Relaxed structures: Fd-3m ScNi2(100) on I4/mmm Ba2ZrS4(001)

1 cell of ScNi2(100) on 1 of Ba2ZrS4(001), with [01-1] along [010]; the film is strained by +2.5% and +2.5% in the plane and −2.6% along its normal. The learned potential PET-MAD placed the film on the substrate, for up to three pairs of terminations. DFT then relaxed up to 6 Å on each side of the interface, with the rest of the substrate held and the rest of the film rigid, and the same atoms of each slab alone.

The interface (6 Ba, 14 Ni, 12 S, 7 Sc and 3 Zr atoms), relaxed in r2SCAN+rVV10:
42
Lattice="4.9585 0 0 0 4.9585 0 0 0 48" pbc="T T F"
S 4.952 4.953 7.418
Ba 2.486 2.478 7.852
S 0.006 2.477 9.991
Zr 0.003 4.956 9.956
S 2.48 4.956 9.99
Ba 2.479 2.479 12.227
S 0 0 12.57
S 2.479 2.479 15.293
Ba 0 0 15.636
S 2.479 0 17.872
S 0 2.479 17.872
Zr 2.479 2.479 17.872
Ba 0 0 20.109
S 2.479 2.479 20.452
S 0 0 23.175
Ba 2.479 2.479 23.518
Zr 0.001 4.928 25.663
S 0.001 2.463 25.814
S 2.48 4.888 25.781
Ba 2.481 2.335 27.828
S 0.001 0.219 28.478
Ni 1.226 4.218 30.033
Ni 3.734 4.218 30.033
Sc 0.002 1.716 30.695
Ni 2.48 2.917 31.573
Ni 2.48 0.395 31.667
Sc 0.001 4.167 32.407
Ni 1.235 1.705 33.232
Ni 3.726 1.705 33.231
Sc 2.48 4.172 34.071
Ni 0.001 0.456 34.9
Ni 0.001 2.936 34.902
Sc 2.482 1.696 35.713
Ni 1.249 4.176 36.551
Ni 3.715 4.175 36.554
Sc 0.004 1.698 37.352
Ni 2.481 0.448 38.251
Ni 2.48 2.945 38.252
Sc 0.005 4.176 38.942
Ni 1.179 1.696 39.821
Ni 3.781 1.7 39.818
Sc 2.484 4.173 40.591

The strained slab of Fd-3m ScNi2(100) alone (14 Ni and 7 Sc atoms), relaxed in r2SCAN+rVV10:
21
Lattice="4.9585 0 0 0 4.9585 0 0 0 24" pbc="T T F"
Ni 1.187 4.189 6.758
Ni 3.785 4.189 6.76
Sc 0.005 1.711 7.312
Ni 2.484 0.465 8.266
Ni 2.484 2.955 8.265
Sc 0.006 4.191 9.041
Ni 1.251 1.711 9.874
Ni 3.717 1.711 9.874
Sc 2.485 4.189 10.726
Ni 0.004 0.478 11.541
Ni 0.004 2.945 11.541
Sc 2.483 1.71 12.358
Ni 1.251 4.191 13.196
Ni 3.717 4.19 13.199
Sc 0.006 1.713 13.997
Ni 2.483 0.463 14.897
Ni 2.482 2.96 14.897
Sc 0.007 4.191 15.587
Ni 1.181 1.711 16.466
Ni 3.783 1.715 16.463
Sc 2.486 4.188 17.236

The interface (6 Ba, 14 Ni, 12 S, 7 Sc and 3 Zr atoms), relaxed in r2SCAN+rVV10:
42
Lattice="4.9585 0 0 0 4.9585 0 0 0 48" pbc="T T F"
S 4.952 4.953 7.224
Ba 2.486 2.478 7.659
S 0.006 2.477 9.798
Zr 0.003 4.956 9.762
S 2.48 4.956 9.797
Ba 2.479 2.479 12.034
S 0 0 12.377
S 2.479 2.479 15.1
Ba 0 0 15.443
S 2.479 0 17.679
S 0 2.479 17.679
Zr 2.479 2.479 17.679
Ba 0 0 19.915
S 2.479 2.479 20.258
S 0 0 22.982
Ba 2.479 2.479 23.325
Zr 0.004 0.028 25.472
S 2.485 0.044 25.619
S 0.015 2.502 25.588
Ba 2.523 2.551 27.7
S 0.006 4.908 28.207
Ni 3.666 0.669 29.862
Sc 1.168 4.766 30.446
Ni 2.392 2.16 31.249
Ni 4.769 2.221 31.314
Sc 3.624 4.62 32.16
Ni 1.127 1.005 32.908
Ni 1.164 3.477 32.866
Sc 3.617 2.179 33.754
Ni 2.362 4.708 34.58
Ni 4.865 4.692 34.572
Sc 1.136 2.234 35.4
Ni 3.614 1.008 36.216
Ni 3.614 3.463 36.215
Sc 1.091 4.714 37.051
Ni 2.388 2.236 37.914
Ni 4.87 2.237 37.904
Sc 3.519 4.713 38.638
Ni 1.14 0.957 39.526
Ni 1.142 3.51 39.528
Sc 3.58 2.234 40.338
Ni 4.473 4.711 40.791

The strained slab of Fd-3m ScNi2(100) alone (14 Ni and 7 Sc atoms), relaxed in r2SCAN+rVV10:
21
Lattice="4.9585 0 0 0 4.9585 0 0 0 24" pbc="T T F"
Ni 3.633 0.667 6.599
Sc 1.152 4.673 7.049
Ni 2.44 2.243 7.878
Ni 4.823 2.245 7.879
Sc 3.631 4.63 8.761
Ni 1.153 1.015 9.484
Ni 1.153 3.481 9.479
Sc 3.63 2.187 10.366
Ni 2.375 4.721 11.185
Ni 4.885 4.721 11.177
Sc 1.151 2.248 12.004
Ni 3.628 1.022 12.82
Ni 3.629 3.477 12.819
Sc 1.106 4.728 13.654
Ni 2.403 2.25 14.517
Ni 4.885 2.251 14.508
Sc 3.534 4.727 15.241
Ni 1.155 0.971 16.13
Ni 1.157 3.524 16.132
Sc 3.595 2.248 16.942
Ni 4.488 4.725 17.395

The interface (6 Ba, 14 Ni, 12 S, 7 Sc and 3 Zr atoms), relaxed in r2SCAN+rVV10:
42
Lattice="4.9585 0 0 0 4.9585 0 0 0 48" pbc="T T F"
S 4.952 4.953 7.069
Ba 2.486 2.478 7.503
S 0.006 2.477 9.643
Zr 0.003 4.956 9.607
S 2.48 4.956 9.642
Ba 2.479 2.479 11.878
S 0 0 12.221
S 2.479 2.479 14.945
Ba 0 0 15.287
S 2.479 0 17.524
S 0 2.479 17.524
Zr 2.479 2.479 17.524
Ba 0 0 19.76
S 2.479 2.479 20.103
S 0 0 22.826
Ba 2.479 2.479 23.169
Zr 4.956 0.002 25.322
S 2.477 0.003 25.458
S 4.956 2.481 25.459
Ba 2.473 2.486 27.751
S 4.955 0.004 27.975
Sc 4.944 0.01 30.381
Ni 1.298 2.493 31.234
Ni 3.624 2.494 31.232
Sc 2.463 0.012 32.118
Ni 4.939 1.248 32.799
Ni 4.939 3.738 32.8
Sc 2.457 2.491 33.686
Ni 1.21 0.015 34.498
Ni 3.711 0.014 34.501
Sc 4.936 2.495 35.332
Ni 2.459 1.255 36.149
Ni 2.459 3.735 36.151
Sc 4.942 0.016 36.991
Ni 1.234 2.495 37.816
Ni 3.689 2.494 37.811
Sc 2.463 0.015 38.639
Ni 4.941 1.253 39.421
Ni 4.939 3.733 39.422
Sc 2.469 2.494 40.365
Ni 1.3 0.012 40.921
Ni 3.635 0.014 40.928

The strained slab of Fd-3m ScNi2(100) alone (14 Ni and 7 Sc atoms), relaxed in r2SCAN+rVV10:
21
Lattice="4.9585 0 0 0 4.9585 0 0 0 24" pbc="T T F"
Sc 4.941 0.013 6.78
Ni 1.288 2.495 7.536
Ni 3.633 2.495 7.536
Sc 2.462 0.015 8.432
Ni 4.94 1.245 9.099
Ni 4.94 3.744 9.1
Sc 2.461 2.495 9.986
Ni 1.211 0.015 10.808
Ni 3.711 0.015 10.809
Sc 4.94 2.495 11.639
Ni 2.46 1.256 12.456
Ni 2.46 3.735 12.459
Sc 4.943 0.016 13.298
Ni 1.236 2.495 14.123
Ni 3.69 2.494 14.118
Sc 2.465 0.015 14.946
Ni 4.943 1.253 15.728
Ni 4.941 3.733 15.729
Sc 2.47 2.494 16.672
Ni 1.302 0.013 17.228
Ni 3.636 0.014 17.235
